Relaxed crystal structures

BaSrAlNbO6 (F-43m), relaxed in r2SCAN:
{"group": "F-43m", "cell": {"a": 7.886}, "sites": [["Ba", "4a", 0, 0, 0], ["Sr", "4b", 0.5, 0.5, 0.5], ["Al", "4c", 0.25, 0.25, 0.25], ["Nb", "4d", 0.75, 0.75, 0.75], ["O", "24g", 0.4966, 0.25, 0.25]]}

SrCaAlNbO6 (R3), relaxed in r2SCAN:
{"group": "R3", "cell": {"a": 5.462, "c": 13.326}, "sites": [["Al", "3a", 0, 0, 0], ["Nb", "3a", 0, 0, 0.5001], ["Ca", "3a", 0, 0, 0.2479], ["Sr", "3a", 0, 0, 0.7504], ["O", "9b", 0.5572, 0.0063, 0.2521], ["O", "9b", 0.4593, 0.993, 0.7494]]}

NaAcAlNbO6 (R3), relaxed in r2SCAN:
{"group": "R3", "cell": {"a": 5.504, "c": 13.479}, "sites": [["Al", "3a", 0, 0, 0], ["Nb", "3a", 0, 0, 0.5001], ["Na", "3a", 0, 0, 0.25], ["Ac", "3a", 0, 0, 0.7501], ["O", "9b", 0.518, 0.006, 0.2515], ["O", "9b", 0.4843, 0.994, 0.7485]]}

NaSrGeNbO6 (R3), relaxed in r2SCAN:
{"group": "R3", "cell": {"a": 5.453, "c": 13.351}, "sites": [["Ge", "3a", 0, 0, 0], ["Nb", "3a", 0, 0, 0.5001], ["Na", "3a", 0, 0, 0.25], ["Sr", "3a", 0, 0, 0.7502], ["O", "9b", 0.5322, 0.0076, 0.2519], ["O", "9b", 0.4733, 0.9925, 0.7483]]}

NaCaNbSiO6 (R3), relaxed in r2SCAN:
{"group": "R3", "cell": {"a": 5.277, "c": 12.902}, "sites": [["Si", "3a", 0, 0, 0], ["Nb", "3a", 0, 0, 0.5002], ["Na", "3a", 0, 0, 0.2496], ["Ca", "3a", 0, 0, 0.751], ["O", "9b", 0.5514, 0.0175, 0.2536], ["O", "9b", 0.4458, 0.9827, 0.7457]]}

AcAgAlNbO6 (R3), relaxed in r2SCAN:
{"group": "R3", "cell": {"a": 5.518, "c": 13.518}, "sites": [["Al", "3a", 0, 0, 0], ["Nb", "3a", 0, 0, 0.5], ["Ag", "3a", 0, 0, 0.2501], ["Ac", "3a", 0, 0, 0.75], ["O", "9b", 0.5167, 0.006, 0.2515], ["O", "9b", 0.4859, 0.994, 0.7485]]}

SrAgTiNbO6 (R3), relaxed in r2SCAN:
{"group": "R3", "cell": {"a": 5.559, "c": 13.666}, "sites": [["Ti", "3a", 0, 0, 0.007], ["Nb", "3a", 0, 0, 0.5049], ["Ag", "3a", 0, 0, 0.2534], ["Sr", "3a", 0, 0, 0.7542], ["O", "9b", 0.5458, 0.0017, 0.2452], ["O", "9b", 0.4622, 0.9985, 0.7441]]}

SrAgTiNbO6 (I-4), relaxed in r2SCAN:
{"group": "I-4", "cell": {"a": 5.533, "c": 7.897}, "sites": [["Ti", "2a", 0, 0, 0], ["Nb", "2b", 0, 0, 0.5], ["Ag", "2c", 0, 0.5, 0.25], ["Sr", "2d", 0, 0.5, 0.75], ["O", "4e", 0, 0, 0.2485], ["O", "8g", 0.2145, 0.2823, 0.003]]}

SrAgGeNbO6 (R3), relaxed in r2SCAN:
{"group": "R3", "cell": {"a": 5.471, "c": 13.406}, "sites": [["Ge", "3a", 0, 0, 0], ["Nb", "3a", 0, 0, 0.4999], ["Ag", "3a", 0, 0, 0.2502], ["Sr", "3a", 0, 0, 0.75], ["O", "9b", 0.5301, 0.0077, 0.2519], ["O", "9b", 0.4754, 0.9924, 0.7482]]}

MgZnAlNbO6 (R3), relaxed in r2SCAN:
{"group": "R3", "cell": {"a": 5.082, "c": 13.502}, "sites": [["Nb", "3a", 0, 0, 0.345], ["Zn", "3a", 0, 0, 0.1314], ["Mg", "3a", 0, 0, 0.6347], ["Al", "3a", 0, 0, 0.8481], ["O", "9b", 0.3285, 0.0376, 0.2503], ["O", "9b", 0.7204, 0.0324, 0.7519]]}

MgZnAlNbO6 (R3), relaxed in PBEsol:
{"group": "R3", "cell": {"a": 5.083, "c": 13.483}, "sites": [["Nb", "3a", 0, 0, 0.345], ["Zn", "3a", 0, 0, 0.1313], ["Mg", "3a", 0, 0, 0.6347], ["Al", "3a", 0, 0, 0.8482], ["O", "9b", 0.3285, 0.0388, 0.2514], ["O", "9b", 0.72, 0.0325, 0.7529]]}

LiMgGeNbO6 (R3), relaxed in PBEsol:
{"group": "R3", "cell": {"a": 5.081, "c": 13.408}, "sites": [["Nb", "3a", 0, 0, 0.343], ["Li", "3a", 0, 0, 0.1293], ["Mg", "3a", 0, 0, 0.6279], ["Ge", "3a", 0, 0, 0.8428], ["O", "9b", 0.3311, 0.0402, 0.245], ["O", "9b", 0.7292, 0.0417, 0.7471]]}

MgZnGaNbO6 (R3), relaxed in PBEsol:
{"group": "R3", "cell": {"a": 5.133, "c": 13.679}, "sites": [["Nb", "3a", 0, 0, 0.345], ["Zn", "3a", 0, 0, 0.1329], ["Mg", "3a", 0, 0, 0.635], ["Ga", "3a", 0, 0, 0.8503], ["O", "9b", 0.316, 0.0237, 0.2477], ["O", "9b", 0.7105, 0.0272, 0.7467]]}

KSrGeNbO6 (F-43m), relaxed in r2SCAN:
{"group": "F-43m", "cell": {"a": 7.782}, "sites": [["K", "4a", 0, 0, 0], ["Sr", "4b", 0.5, 0.5, 0.5], ["Ge", "4c", 0.25, 0.25, 0.25], ["Nb", "4d", 0.75, 0.75, 0.75], ["O", "24g", 0.4948, 0.25, 0.25]]}

KSrGeNbO6 (P4/nmm), relaxed in r2SCAN:
{"group": "P4/nmm", "origin": 2, "cell": {"a": 5.502, "c": 7.789}, "sites": [["K", "2a", 0.75, 0.25, 0], ["Sr", "2b", 0.75, 0.25, 0.5], ["Ge", "2c", 0.25, 0.25, 0.2506], ["Nb", "2c", 0.25, 0.25, 0.7584], ["O", "2c", 0.25, 0.25, 0.0061], ["O", "2c", 0.25, 0.25, 0.4955], ["O", "8j", 0.4949, 0.4949, 0.2587]]}

KSrGeNbO6 (P63/mmc), relaxed in r2SCAN:
{"group": "P6_3/mmc", "cell": {"a": 5.574, "c": 18.3}, "sites": [["K", "2a", 0, 0, 0], ["K", "2d", "2/3", "1/3", 0.25], ["Sr", "4f", "1/3", "2/3", 0.1479], ["Ge", "4e", 0, 0, 0.1807], ["Nb", "4f", "2/3", "1/3", 0.0635], ["O", "6g", 0.5, 0, 0], ["O", "6h", 0.1502, 0.3004, 0.25], ["O", "12k", 0.8364, 0.6728, 0.1245]]}
